Relaxed surfaces of SnGe2O6 (P42/mnm)

Miller indices refer to the conventional cell with roughly a = 4.5 Å, c = 8.9 Å. A slab's termination, or an adsorbate's site, needn't be the most stable one. Unless it was free, the lattice is the bulk crystal's, which may come from another functional.

A (101) slab (12 Ge, 36 O and 6 Sn atoms), relaxed in r2SCAN+rVV10:
54
Lattice="4.5195 0 0 0 10.0037 0 0 0 25.393" pbc="T T F"
O 0.542 4.725 6.991
O 1.717 9.727 6.991
O 3.64 1.835 7.152
O 3.139 6.837 7.152
Ge 4.446 3.246 7.662
Ge 2.333 8.248 7.662
Sn 2.364 0.945 8.484
Sn 4.416 5.947 8.484
O 1.318 2.682 8.634
O 0.942 7.684 8.634
O 3.445 4.173 8.849
O 3.335 9.175 8.849
O 0.925 0.253 9.932
O 1.334 5.254 9.932
O 3.21 1.91 10.123
Ge 2.213 3.561 10.081
O 3.569 6.912 10.123
Ge 0.047 8.563 10.081
O 0.911 2.868 11.19
O 1.349 7.87 11.19
Ge 0.029 1.209 11.322
Ge 2.231 6.211 11.322
O 3.037 4.523 11.453
O 3.742 9.524 11.453
O 1.359 0.696 12.624
O 0.901 5.698 12.624
Sn 0 3.878 12.696
Sn 2.26 8.88 12.696
O 3.619 2.059 12.769
O 3.16 7.061 12.769
O 1.483 3.234 13.94
O 0.777 8.236 13.94
Ge 2.289 1.545 14.071
Ge 4.49 6.547 14.071
O 3.608 4.889 14.203
O 3.171 9.891 14.203
O 0.95 0.845 15.27
Ge 2.307 4.196 15.312
O 1.309 5.847 15.27
Ge 4.472 9.197 15.312
O 3.185 2.502 15.461
O 3.594 7.504 15.461
O 1.075 3.584 16.544
O 1.185 8.585 16.544
O 3.578 0.073 16.759
O 3.201 5.075 16.759
Sn 0.104 1.81 16.909
Sn 2.156 6.812 16.909
Ge 0.073 4.51 17.731
Ge 2.186 9.512 17.731
O 1.381 0.92 18.241
O 0.879 5.922 18.241
O 3.977 3.031 18.402
O 2.802 8.033 18.402

A (201) slab (20 Ge, 60 O and 10 Sn atoms), relaxed in r2SCAN+rVV10:
90
Lattice="4.5195 0 0 0 18.4125 0 0 0 26.6761" pbc="T T F"
O 0.476 6.259 7.09
O 3.637 3.399 7.788
O 0.595 9.47 7.849
Ge 4.44 4.882 8.041
O 1.737 1.197 8.089
Sn 0.037 7.695 8.457
O 0.835 12.049 8.695
O 3.169 16.815 8.835
O 3.438 6.027 9.008
O 1.338 4.491 9.064
Ge 2.342 18.283 9.06
O 0.685 14.742 9.162
Sn 2.374 2.713 9.267
Ge 0.154 10.497 9.254
O 3.464 8.911 9.671
O 1.347 7.224 9.925
Ge 0.178 13.225 9.892
O 3.35 1.054 10.005
O 0.945 17.912 10.109
O 3.593 11.668 10.243
Sn 4.395 16.118 10.334
Ge 2.255 5.584 10.366
O 1.301 9.991 10.583
O 3.242 3.996 10.679
O 0.955 2.338 10.836
O 3.485 14.386 10.965
Ge 2.263 8.443 11.066
Ge 0.076 0.671 11.309
O 1.307 12.989 11.298
O 3.082 6.808 11.5
O 0.937 5.142 11.568
O 3.588 17.485 11.702
Sn 2.321 11.298 11.794
O 1.37 15.822 11.892
Ge 0.064 3.539 12.017
O 3.218 9.549 12.258
O 0.95 8.188 12.435
Ge 2.261 14.209 12.369
O 3.778 1.921 12.47
O 1.373 0.247 12.555
Sn 0.031 6.435 12.868
O 3.239 12.639 12.956
Ge 2.274 17.055 13.01
O 0.853 10.944 13.186
O 3.641 4.667 13.264
O 1.381 3.319 13.412
O 3.113 15.454 13.49
Ge 0.015 9.342 13.666
O 0.979 13.759 13.72
Sn 2.291 1.55 13.808
O 3.632 7.739 14.121
O 1.518 6.065 14.206
O 3.209 18.21 14.241
Ge 0.001 12.189 14.307
O 0.958 16.848 14.418
Ge 2.324 4.447 14.659
O 3.63 10.576 14.784
Sn 0.061 15.099 14.882
O 1.329 8.913 14.974
O 3.197 2.843 15.108
O 0.822 1.178 15.176
Ge 2.336 7.314 15.367
O 3.566 13.409 15.378
Ge 0.003 17.955 15.61
O 1.225 12.012 15.711
O 3.215 5.648 15.84
O 0.982 3.989 15.998
O 3.561 16.407 16.093
Ge 4.514 2.402 16.31
Sn 2.135 10.28 16.342
O 1.333 14.73 16.433
O 3.205 8.486 16.567
O 1.091 6.931 16.671
O 3.607 0.762 16.751
Ge 2.438 13.173 16.784
O 1.204 17.487 17.005
Sn 0.114 5.272 17.409
Ge 2.413 15.901 17.423
O 2.945 11.656 17.514
O 3.598 3.495 17.612
Ge 0.082 8.115 17.617
O 1.178 1.959 17.668
O 0.909 9.583 17.841
O 3.095 14.349 17.982
Sn 2.296 0.29 18.219
Ge 2.181 3.103 18.635
O 3.997 6.788 18.587
O 2.854 16.928 18.827
O 1.378 4.586 18.888
O 2.736 1.726 19.586

A (110) slab (16 Ge, 48 O and 8 Sn atoms), relaxed in r2SCAN+rVV10:
72
Lattice="6.3915 0 0 0 8.9246 0 0 0 26.44" pbc="T T F"
O 0 0 7.113
O 0 2.859 7.07
O 0 6.065 7.07
Ge 0 1.472 8.17
Sn 0 4.462 8.222
Ge 0 7.452 8.17
O 1.984 1.611 8.271
O 4.408 1.611 8.271
O 1.984 7.313 8.271
O 4.408 7.313 8.271
O 2.062 4.462 8.374
O 4.33 4.462 8.374
Sn 3.196 0 8.496
Ge 3.196 2.992 8.643
Ge 3.196 5.933 8.643
O 0 0 9.483
O 0 2.899 9.655
O 0 6.025 9.655
O 3.196 2.903 10.428
O 3.196 6.021 10.428
O 3.196 0 10.495
Sn 0 0 11.5
Ge 0 2.971 11.494
Ge 0 5.954 11.494
O 1.3 1.568 11.594
O 5.092 1.568 11.594
O 1.173 4.462 11.626
O 5.219 4.462 11.626
O 1.3 7.357 11.594
O 5.092 7.357 11.594
Ge 3.196 1.474 11.717
Ge 3.196 7.451 11.717
Sn 3.196 4.462 11.788
O 3.196 0 12.857
O 3.196 2.852 12.982
O 3.196 6.072 12.982
O 0 2.852 13.458
O 0 6.072 13.458
O 0 0 13.583
Ge 0 1.474 14.723
Sn 0 4.462 14.652
Ge 0 7.451 14.723
O 1.896 1.568 14.846
O 4.495 1.568 14.846
O 2.023 4.462 14.814
O 4.369 4.462 14.814
O 1.896 7.357 14.846
O 4.495 7.357 14.846
Sn 3.196 0 14.94
Ge 3.196 2.971 14.946
Ge 3.196 5.954 14.946
O 0 0 15.945
O 0 2.903 16.012
O 0 6.021 16.012
O 3.196 2.899 16.785
O 3.196 6.025 16.785
O 3.196 0 16.957
Ge 0 2.992 17.797
Ge 0 5.933 17.797
Sn 0 0 17.944
O 1.134 4.462 18.066
O 5.257 4.462 18.066
O 1.212 1.611 18.169
O 5.179 1.611 18.169
Sn 3.196 4.462 18.218
O 1.212 7.313 18.169
O 5.179 7.313 18.169
Ge 3.196 1.472 18.27
Ge 3.196 7.452 18.27
O 3.196 0 19.327
O 3.196 2.859 19.37
O 3.196 6.065 19.37

A (100) slab (12 Ge, 36 O and 6 Sn atoms), relaxed in r2SCAN+rVV10:
54
Lattice="4.5195 0 0 0 8.9246 0 0 0 27.3979" pbc="T T F"
O 0.586 1.639 7.004
O 0.586 7.286 7.004
O 0.847 4.462 7.169
Sn 4.519 0 8.009
Ge 0.185 3.024 8.054
Ge 0.185 5.901 8.054
O 3.62 4.462 8.753
O 3.49 1.575 8.879
O 3.49 7.349 8.879
O 1.384 0 9.496
O 1.329 2.895 9.466
O 1.329 6.03 9.466
Ge 2.286 1.475 10.297
Sn 2.338 4.462 10.323
Ge 2.286 7.449 10.297
O 3.113 0 11.118
O 3.231 2.873 11.2
O 3.231 6.051 11.2
O 0.963 1.574 11.676
O 0.963 7.351 11.676
O 0.881 4.462 11.754
Sn 0.034 0 12.566
Ge 0.045 2.972 12.569
Ge 0.045 5.952 12.569
O 3.724 4.462 13.376
O 3.64 1.578 13.468
O 3.64 7.346 13.468
O 1.381 2.884 13.93
O 1.381 6.041 13.93
O 1.465 0 14.022
Ge 2.305 1.49 14.829
Sn 2.294 4.462 14.832
Ge 2.305 7.435 14.829
O 3.141 0 15.644
O 3.223 2.888 15.721
O 3.223 6.036 15.721
O 0.972 1.589 16.198
O 0.972 7.335 16.198
O 0.854 4.462 16.28
Sn 0.078 0 17.075
Ge 0.026 2.987 17.1
Ge 0.026 5.938 17.1
O 3.589 1.568 17.931
O 3.643 4.462 17.902
O 3.589 7.357 17.931
O 1.23 2.887 18.519
O 1.23 6.038 18.519
O 1.36 0 18.645
Ge 2.445 1.439 19.344
Ge 2.445 7.486 19.344
Sn 2.259 4.462 19.389
O 3.107 0 20.228
O 2.846 2.823 20.394
O 2.846 6.101 20.394
